Relaxed structures: Cr(110) on Ti-ended PbTiO3(100) (tetragonal perovskite structure)

The metal film is strained to fit the substrate, and the learned potential PET-MAD placed it. DFT then relaxed the substrate's upper half and the film's two nearest planes, with the rest of the film rigid.

The substrate's slab alone (27 O, 9 Pb and 9 Ti atoms), relaxed in r2SCAN+rVV10:
45
Lattice="3.8744 4.215 0 -7.7487 4.215 0 0 0 28.703" pbc="T T F"
O -1.937 2.619 5.501
O 1.937 2.619 5.501
Pb -3.878 3.999 5.5
Pb -0.003 3.999 5.5
O -1.937 6.834 5.501
Pb -3.878 8.214 5.5
Ti -1.937 2.232 7.343
Ti 1.937 2.232 7.343
O -5.81 4.669 7.339
O -1.935 4.669 7.339
O 1.939 4.669 7.339
Ti -1.937 6.447 7.343
O -3.874 2.63 7.377
O 0 2.63 7.377
O -3.874 6.845 7.377
O -1.937 2.609 9.332
O 1.937 2.609 9.332
Pb -3.874 4.192 9.332
Pb 0 4.192 9.332
O -1.937 6.824 9.332
Pb -3.874 8.407 9.332
Ti -1.937 2.259 11.228
Ti 1.937 2.259 11.228
Ti -1.937 6.473 11.228
O -3.874 2.618 11.263
O 0 2.618 11.263
O -5.811 4.713 11.259
O -1.937 4.713 11.259
O 1.937 4.713 11.259
O -3.874 6.833 11.263
O -1.937 2.589 13.215
O 1.937 2.589 13.215
O -1.937 6.804 13.215
Pb 0 0.068 13.357
Pb -3.874 4.283 13.357
Pb 0 4.283 13.357
Ti -1.937 2.282 15.017
Ti 1.937 2.282 15.017
Ti -1.937 6.497 15.017
O -5.811 4.742 15.07
O -1.937 4.742 15.07
O 1.937 4.742 15.07
O -3.874 2.6 15.217
O 0 2.6 15.217
O -3.874 6.815 15.217

The strained film alone (32 Cr atoms), relaxed in r2SCAN+rVV10:
32
Lattice="3.8744 4.215 0 -7.7487 4.215 0 0 0 28.703" pbc="T T F"
Cr -0.853 0.643 17.481
Cr 1.084 2.751 17.481
Cr -1.337 3.277 17.481
Cr -3.759 3.804 17.481
Cr -6.18 4.331 17.481
Cr 0.6 5.385 17.481
Cr -1.822 5.912 17.481
Cr -4.243 6.439 17.481
Cr 0.115 1.697 19.563
Cr -2.306 2.224 19.563
Cr -4.728 2.751 19.563
Cr 2.053 3.804 19.563
Cr -0.369 4.331 19.563
Cr -2.79 4.858 19.563
Cr -5.212 5.385 19.563
Cr -3.275 7.493 19.563
Cr -0.853 0.643 21.648
Cr 1.084 2.751 21.648
Cr -1.338 3.278 21.648
Cr -3.759 3.804 21.648
Cr -6.181 4.331 21.648
Cr 0.6 5.385 21.648
Cr -1.822 5.912 21.648
Cr -4.243 6.439 21.648
Cr 0.115 1.697 23.731
Cr -2.306 2.224 23.731
Cr -4.728 2.751 23.731
Cr 2.053 3.805 23.731
Cr -0.369 4.331 23.731
Cr -2.791 4.858 23.731
Cr -5.212 5.385 23.731
Cr -3.275 7.493 23.731
